Relaxed structures from a DFT study of Pt on Si's site at the Lomer edge dislocation in Si (Fd-3m)

They can include metastable forms and reference structures, such as a clean host or a free molecule. Learned potentials proposed many of the starting structures, and made any amorphous part.

The defect in the dipole's cell (PtSi559, charge -2), relaxed in r2SCAN:
560
Lattice="19.118 -19.3038 -1.9265 19.1181 19.3038 1.9234 0 0 15.3992" pbc="T T T"
Si 29.314 -4.576 -0.225
Si 32.006 -0.548 -0.057
Si 19.202 -17.248 -0.001
Si 21.217 -15.867 -0.001
Si 17.398 -15.833 0.005
Si 15.894 -11.685 -0.001
Si 19.631 -11.739 -0.001
Si 23.469 -11.735 0
Si 12.127 -11.562 -0.001
Si 25.445 -10.372 0
Si 10.195 -10.297 -0.001
Si 14.05 -10.298 -0.001
Si 17.783 -10.321 -0.001
Si 21.553 -10.343 -0.002
Si 8.275 -6.475 0
Si 12.116 -6.475 -0.001
Si 15.826 -6.311 -0.001
Si 19.533 -6.192 -0.002
Si 23.407 -6.155 -0.006
Si 27.367 -6.034 -0.022
Si 31.26 -6.036 -0.02
Si 10.195 -5.241 -0.001
Si 6.493 -5.025 0
Si 13.898 -5.025 -0.001
Si 17.577 -4.816 -0.002
Si 21.396 -4.803 -0.006
Si 25.297 -4.728 -0.03
Si 33.329 -4.73 -0.028
Si 9.004 -1.245 -0.001
Si 11.386 -1.245 0
Si 5.415 -0.764 0
Si 14.974 -0.763 -0.001
Si 1.546 -0.706 0
Si 18.844 -0.705 -0.002
Si 22.715 -0.657 -0.007
Si 35.911 -0.658 -0.008
Si 29.313 -3.099 1.785
Si 18.844 -18.594 1.922
Si 17.587 -14.482 1.928
Si 21.397 -14.496 1.925
Si 19.535 -13.103 1.927
Si 23.395 -13.135 1.925
Si 15.825 -12.997 1.924
Si 10.195 -9.016 1.924
Si 14.051 -9.013 1.924
Si 17.785 -8.984 1.924
Si 21.557 -8.95 1.921
Si 25.451 -8.933 1.923
Si 29.313 -8.921 1.919
Si 8.264 -7.751 1.925
Si 12.127 -7.75 1.924
Si 15.894 -7.625 1.924
Si 19.628 -7.561 1.922
Si 23.473 -7.562 1.917
Si 27.372 -7.481 1.907
Si 10.195 -3.994 1.924
Si 6.584 -3.723 1.925
Si 13.806 -3.723 1.924
Si 17.39 -3.458 1.923
Si 21.22 -3.432 1.919
Si 25.173 -3.34 1.904
Si 33.453 -3.341 1.905
Si 8.507 -2.479 1.924
Si 11.884 -2.479 1.925
Si 4.987 -2.099 1.925
Si 15.402 -2.098 1.923
Si 19.2 -2.052 1.922
Si 23.062 -2.016 1.915
Si 35.563 -2.017 1.914
Si 27.057 -1.877 1.875
Si 31.569 -1.878 1.877
Si 7.941 1.896 1.925
Si 12.449 1.896 1.925
Si 3.941 2.023 1.926
Si 16.449 2.024 1.924
Si 20.306 2.057 1.923
Si 24.089 2.106 1.923
Si 34.539 2.106 1.923
Si 27.623 2.464 1.904
Si 31.003 2.462 1.905
Si 10.194 3.113 1.925
Si 6.045 3.344 1.925
Si 14.344 3.344 1.925
Si 18.291 3.439 1.925
Si 22.112 3.47 1.929
Si 25.702 3.715 1.921
Si 32.924 3.713 1.921
Si 29.314 3.979 1.917
Si 8.258 7.484 1.925
Si 12.131 7.484 1.925
Si 16.038 7.569 1.926
Si 19.877 7.566 1.925
Si 23.613 7.62 1.923
Si 27.381 7.742 1.923
Si 10.195 8.927 1.923
Si 14.062 8.932 1.926
Si 17.954 8.96 1.925
Si 21.725 8.984 1.923
Si 25.458 9.006 1.924
Si 23.682 12.993 1.924
Si 16.102 13.147 1.922
Si 19.974 13.112 1.924
Si 18.112 14.5 1.92
Si 21.93 14.487 1.923
Si 19.196 -17.252 3.848
Si 21.213 -15.869 3.848
Si 17.387 -15.844 3.848
Si 15.895 -11.684 3.849
Si 19.636 -11.733 3.848
Si 12.126 -11.564 3.849
Si 25.448 -10.364 3.849
Si 10.195 -10.297 3.849
Si 14.049 -10.298 3.849
Si 17.784 -10.321 3.849
Si 21.556 -10.339 3.847
Si 8.274 -6.475 3.849
Si 12.116 -6.474 3.849
Si 15.828 -6.311 3.849
Si 19.535 -6.192 3.847
Si 23.404 -6.16 3.844
Si 27.355 -6.03 3.831
Si 31.27 -6.03 3.831
Si 10.195 -5.24 3.849
Si 6.491 -5.025 3.849
Si 13.899 -5.025 3.849
Si 17.58 -4.816 3.848
Si 21.399 -4.803 3.845
Si 25.294 -4.729 3.837
Si 33.331 -4.73 3.838
Si 29.312 -4.559 3.786
Si 9.004 -1.245 3.849
Si 11.386 -1.245 3.85
Si 5.41 -0.766 3.85
Si 14.979 -0.764 3.849
Si 1.538 -0.709 3.849
Si 18.852 -0.708 3.848
Si 22.728 -0.668 3.844
Si 35.898 -0.669 3.843
Si 26.673 -0.554 3.828
Si 31.953 -0.554 3.829
Si 7.546 0.544 3.849
Si 12.843 0.545 3.849
Si 3.603 0.668 3.85
Si 16.787 0.669 3.848
Si 20.662 0.711 3.847
Si 24.536 0.767 3.842
Si 34.091 0.767 3.842
Si 28.121 1.244 3.84
Si 30.505 1.244 3.841
Si 25.61 5.017 3.845
Si 33.017 5.016 3.845
Si 29.314 5.226 3.843
Si 23.683 6.308 3.848
Si 27.394 6.465 3.847
Si 31.233 6.465 3.847
Si 21.723 10.321 3.848
Si 25.458 10.291 3.849
Si 14.057 10.37 3.85
Si 17.951 10.353 3.849
Si 16.035 11.74 3.845
Si 19.879 11.743 3.848
Si 23.615 11.68 3.848
Si 12.135 11.822 3.834
Si 22.117 15.845 3.848
Si 18.287 15.872 3.846
Si 20.307 17.252 3.847
Si 23.471 -11.732 3.85
Si 10.195 4.575 3.85
Si 6.171 4.742 3.85
Si 14.218 4.742 3.851
Si 18.112 4.809 3.851
Si 21.923 4.822 3.853
Si 8.232 6.038 3.85
Si 12.157 6.038 3.851
Si 16.111 6.169 3.852
Si 19.974 6.201 3.852
Si 18.844 -18.594 5.774
Si 17.587 -14.482 5.769
Si 21.395 -14.498 5.772
Si 19.535 -13.103 5.77
Si 23.394 -13.137 5.772
Si 15.825 -12.998 5.773
Si 10.195 -9.016 5.774
Si 14.051 -9.013 5.773
Si 17.786 -8.984 5.773
Si 21.558 -8.949 5.773
Si 25.456 -8.924 5.772
Si 29.312 -8.917 5.772
Si 8.263 -7.75 5.774
Si 12.127 -7.75 5.774
Si 15.895 -7.625 5.773
Si 19.63 -7.56 5.773
Si 23.474 -7.56 5.773
Si 27.382 -7.465 5.772
Si 10.195 -3.994 5.774
Si 6.584 -3.723 5.774
Si 13.807 -3.723 5.774
Si 17.392 -3.459 5.773
Si 21.221 -3.434 5.772
Si 25.171 -3.342 5.772
Si 33.455 -3.343 5.773
Si 29.313 -3.113 5.772
Si 8.507 -2.479 5.774
Si 11.884 -2.48 5.774
Si 4.986 -2.1 5.775
Si 15.403 -2.099 5.773
Si 19.201 -2.052 5.773
Si 23.063 -2.018 5.773
Si 35.562 -2.019 5.772
Si 27.061 -1.888 5.772
Si 31.564 -1.888 5.773
Si 7.939 1.896 5.774
Si 12.45 1.896 5.774
Si 3.938 2.022 5.775
Si 16.453 2.022 5.774
Si 20.312 2.053 5.773
Si 24.109 2.093 5.773
Si 34.518 2.093 5.772
Si 27.625 2.47 5.772
Si 31.001 2.469 5.773
Si 10.194 3.112 5.774
Si 6.044 3.344 5.774
Si 14.345 3.343 5.775
Si 18.295 3.437 5.774
Si 22.122 3.46 5.773
Si 25.704 3.718 5.772
Si 32.922 3.717 5.772
Si 29.313 3.986 5.772
Si 8.258 7.489 5.774
Si 12.13 7.489 5.775
Si 16.036 7.573 5.777
Si 19.874 7.57 5.774
Si 23.613 7.621 5.773
Si 27.383 7.74 5.773
Si 10.194 8.935 5.772
Si 14.058 8.939 5.776
Si 17.952 8.963 5.774
Si 21.725 8.985 5.773
Si 25.459 9.006 5.773
Si 23.68 12.994 5.773
Si 16.104 13.143 5.771
Si 19.972 13.111 5.773
Si 18.108 14.501 5.771
Si 21.927 14.488 5.773
Si 19.201 -17.249 7.699
Si 21.216 -15.868 7.697
Si 17.397 -15.834 7.692
Si 15.895 -11.685 7.699
Si 19.632 -11.738 7.697
Si 23.471 -11.732 7.694
Si 12.127 -11.562 7.698
Si 25.447 -10.365 7.695
Si 10.195 -10.297 7.698
Si 14.05 -10.298 7.697
Si 17.783 -10.321 7.698
Si 21.554 -10.342 7.697
Si 8.274 -6.475 7.699
Si 12.116 -6.475 7.698
Si 15.828 -6.311 7.698
Si 19.535 -6.193 7.698
Si 23.404 -6.16 7.7
Si 27.355 -6.03 7.713
Si 31.27 -6.03 7.714
Si 10.195 -5.241 7.699
Si 6.491 -5.025 7.699
Si 13.899 -5.025 7.699
Si 17.58 -4.816 7.698
Si 21.399 -4.803 7.7
Si 25.294 -4.729 7.707
Si 33.331 -4.731 7.708
Si 9.004 -1.245 7.699
Si 11.386 -1.245 7.699
Si 5.41 -0.766 7.7
Si 14.979 -0.765 7.698
Si 1.537 -0.709 7.7
Si 18.852 -0.709 7.699
Si 22.728 -0.668 7.702
Si 35.897 -0.668 7.701
Si 26.673 -0.554 7.715
Si 31.953 -0.554 7.716
Si 7.546 0.544 7.699
Si 12.843 0.544 7.699
Si 3.602 0.668 7.7
Si 16.787 0.668 7.699
Si 20.663 0.711 7.699
Si 24.536 0.767 7.703
Si 34.091 0.767 7.702
Si 28.121 1.244 7.703
Si 30.504 1.243 7.704
Si 10.194 4.575 7.699
Si 6.171 4.743 7.698
Si 14.218 4.742 7.699
Si 18.112 4.808 7.698
Si 21.923 4.822 7.694
Si 25.61 5.017 7.7
Si 33.016 5.016 7.7
Si 29.313 5.226 7.701
Si 8.232 6.04 7.699
Si 12.156 6.039 7.699
Si 16.112 6.168 7.699
Si 19.974 6.201 7.695
Si 23.683 6.308 7.697
Si 27.394 6.465 7.698
Si 31.232 6.465 7.697
Si 21.722 10.321 7.698
Si 25.457 10.291 7.697
Si 14.052 10.38 7.699
Si 17.95 10.354 7.699
Si 16.034 11.743 7.699
Si 19.877 11.744 7.699
Si 23.614 11.68 7.697
Si 12.125 11.838 7.699
Si 22.115 15.844 7.699
Si 18.286 15.87 7.699
Si 20.305 17.251 7.698
Si 29.312 -4.559 7.758
Si 18.852 -18.593 9.624
Si 17.585 -14.484 9.622
Si 21.397 -14.496 9.621
Si 19.534 -13.105 9.622
Si 23.396 -13.135 9.619
Si 15.825 -12.998 9.624
Si 10.195 -9.017 9.623
Si 14.051 -9.013 9.623
Si 17.785 -8.985 9.623
Si 21.556 -8.951 9.622
Si 25.45 -8.934 9.621
Si 29.312 -8.921 9.626
Si 8.264 -7.751 9.624
Si 12.127 -7.751 9.623
Si 15.894 -7.625 9.623
Si 19.628 -7.561 9.623
Si 23.472 -7.563 9.626
Si 27.372 -7.482 9.637
Si 10.195 -3.994 9.624
Si 6.584 -3.723 9.624
Si 13.806 -3.723 9.623
Si 17.39 -3.459 9.623
Si 21.22 -3.432 9.626
Si 25.173 -3.34 9.639
Si 33.453 -3.341 9.641
Si 8.507 -2.479 9.623
Si 11.884 -2.48 9.624
Si 4.987 -2.1 9.625
Si 15.402 -2.098 9.623
Si 19.2 -2.052 9.625
Si 23.062 -2.017 9.631
Si 35.563 -2.017 9.63
Si 7.941 1.896 9.623
Si 12.448 1.896 9.623
Si 3.941 2.023 9.624
Si 16.449 2.023 9.623
Si 20.307 2.057 9.623
Si 24.089 2.106 9.621
Si 34.538 2.106 9.621
Si 27.623 2.464 9.639
Si 31.003 2.462 9.64
Si 10.194 3.112 9.623
Si 6.045 3.344 9.623
Si 14.344 3.344 9.623
Si 18.291 3.438 9.622
Si 22.112 3.47 9.617
Si 25.702 3.715 9.624
Si 32.924 3.713 9.623
Si 29.314 3.979 9.627
Si 8.258 7.489 9.623
Si 12.13 7.489 9.623
Si 16.036 7.572 9.621
Si 19.876 7.566 9.622
Si 23.613 7.62 9.623
Si 27.381 7.742 9.622
Si 10.194 8.935 9.626
Si 14.059 8.939 9.622
Si 17.954 8.961 9.623
Si 21.725 8.984 9.623
Si 25.458 9.006 9.622
Si 23.68 12.993 9.623
Si 16.104 13.143 9.627
Si 19.972 13.111 9.624
Si 18.108 14.501 9.626
Si 21.927 14.487 9.624
Si 27.057 -1.877 9.668
Si 31.568 -1.878 9.669
Si 29.313 -3.1 9.759
Si 19.203 -17.247 11.548
Si 21.219 -15.866 11.547
Si 17.394 -15.839 11.548
Si 15.895 -11.684 11.548
Si 19.632 -11.738 11.547
Si 23.469 -11.735 11.545
Si 12.127 -11.563 11.548
Si 25.445 -10.372 11.545
Si 10.195 -10.298 11.548
Si 14.05 -10.298 11.548
Si 17.783 -10.321 11.548
Si 21.553 -10.343 11.547
Si 8.274 -6.476 11.549
Si 12.116 -6.475 11.548
Si 15.826 -6.312 11.548
Si 19.532 -6.192 11.547
Si 23.406 -6.157 11.55
Si 10.195 -5.241 11.549
Si 6.492 -5.025 11.549
Si 13.898 -5.025 11.548
Si 17.577 -4.816 11.548
Si 9.004 -1.245 11.548
Si 11.386 -1.246 11.549
Si 5.414 -0.765 11.549
Si 14.974 -0.764 11.547
Si 1.546 -0.706 11.55
Si 18.844 -0.706 11.548
Si 7.548 0.545 11.549
Si 12.841 0.546 11.548
Si 3.608 0.669 11.549
Si 16.781 0.67 11.548
Si 20.654 0.713 11.548
Si 24.519 0.782 11.539
Si 34.106 0.78 11.539
Si 10.195 4.575 11.547
Si 6.171 4.742 11.547
Si 14.218 4.742 11.548
Si 18.111 4.809 11.547
Si 21.924 4.82 11.547
Si 25.609 5.016 11.549
Si 33.017 5.015 11.549
Si 29.314 5.232 11.547
Si 8.232 6.038 11.547
Si 12.157 6.038 11.547
Si 16.111 6.168 11.546
Si 19.974 6.2 11.547
Si 23.683 6.307 11.548
Si 27.392 6.466 11.547
Si 31.234 6.466 11.546
Si 21.723 10.321 11.547
Si 25.457 10.291 11.547
Si 14.056 10.37 11.548
Si 17.952 10.352 11.549
Si 19.879 11.742 11.549
Si 23.615 11.679 11.547
Si 22.117 15.845 11.549
Si 20.307 17.252 11.55
Si 27.365 -6.035 11.564
Si 31.259 -6.035 11.566
Si 21.395 -4.804 11.551
Si 25.296 -4.729 11.573
Si 33.328 -4.73 11.574
Si 22.715 -0.657 11.552
Si 35.91 -0.659 11.552
Si 26.619 -0.546 11.601
Si 32.004 -0.549 11.604
Si 28.119 1.213 11.555
Si 30.506 1.212 11.556
Si 16.035 11.74 11.553
Si 12.135 11.823 11.565
Si 18.287 15.872 11.552
Si 29.31 -4.576 11.77
Si 18.853 -18.592 13.472
Si 17.585 -14.484 13.473
Si 21.397 -14.496 13.473
Si 19.534 -13.105 13.473
Si 23.396 -13.136 13.472
Si 15.825 -12.998 13.473
Si 10.195 -9.017 13.473
Si 14.051 -9.013 13.473
Si 17.784 -8.984 13.473
Si 21.554 -8.952 13.472
Si 25.445 -8.944 13.472
Si 29.313 -8.928 13.472
Si 8.263 -7.751 13.474
Si 12.126 -7.751 13.473
Si 15.893 -7.625 13.473
Si 19.627 -7.561 13.472
Si 23.471 -7.566 13.472
Si 27.361 -7.499 13.472
Si 10.196 -3.995 13.474
Si 6.589 -3.723 13.474
Si 13.803 -3.723 13.473
Si 17.379 -3.458 13.473
Si 21.197 -3.427 13.472
Si 25.15 -3.286 13.47
Si 33.476 -3.289 13.473
Pt 29.312 -2.971 13.472
Si 8.509 -2.479 13.474
Si 11.882 -2.479 13.474
Si 4.995 -2.099 13.475
Si 15.395 -2.098 13.473
Si 19.184 -2.052 13.473
Si 23.035 -2.021 13.472
Si 35.59 -2.023 13.472
Si 27.093 -1.934 13.469
Si 31.529 -1.938 13.475
Si 7.941 1.897 13.473
Si 12.448 1.897 13.473
Si 3.942 2.023 13.474
Si 16.448 2.024 13.473
Si 20.305 2.058 13.473
Si 24.091 2.103 13.472
Si 34.535 2.102 13.472
Si 27.632 2.466 13.472
Si 30.994 2.465 13.472
Si 10.194 3.113 13.473
Si 6.046 3.344 13.473
Si 14.343 3.344 13.473
Si 18.289 3.439 13.473
Si 22.114 3.467 13.473
Si 25.706 3.71 13.472
Si 32.92 3.709 13.472
Si 29.314 3.988 13.472
Si 8.258 7.484 13.473
Si 12.131 7.484 13.473
Si 16.038 7.569 13.472
Si 19.877 7.566 13.473
Si 23.613 7.621 13.472
Si 27.381 7.741 13.472
Si 10.194 8.927 13.475
Si 14.062 8.932 13.472
Si 17.954 8.96 13.474
Si 21.725 8.984 13.473
Si 25.458 9.006 13.472
Si 23.682 12.993 13.472
Si 16.101 13.147 13.477
Si 19.974 13.111 13.473
Si 18.111 14.5 13.477
Si 21.93 14.487 13.474
Si 26.622 -0.548 15.34
Si 7.548 0.546 15.399
Si 12.841 0.546 15.399
Si 3.608 0.669 15.4
Si 16.782 0.67 15.398
Si 20.654 0.713 15.398
Si 24.52 0.781 15.404
Si 34.107 0.782 15.405
Si 28.119 1.213 15.388
Si 30.507 1.212 15.388
Si 10.195 4.574 15.399
Si 6.172 4.742 15.399
Si 14.218 4.742 15.399
Si 18.111 4.809 15.398
Si 21.924 4.82 15.399
Si 25.609 5.016 15.395
Si 33.017 5.015 15.395
Si 29.313 5.232 15.396
Si 8.232 6.037 15.399
Si 12.157 6.037 15.399
Si 16.111 6.168 15.399
Si 19.975 6.199 15.399
Si 23.683 6.307 15.397
Si 27.392 6.466 15.398
Si 31.234 6.466 15.397
Si 21.723 10.321 15.398
Si 25.457 10.291 15.398
Si 14.063 10.36 15.399
Si 17.953 10.351 15.399
Si 16.036 11.738 15.399
Si 19.879 11.743 15.398
Si 23.615 11.68 15.398
Si 12.145 11.804 15.399
Si 22.129 15.845 15.398
Si 18.31 15.877 15.398
Si 20.324 17.251 15.398
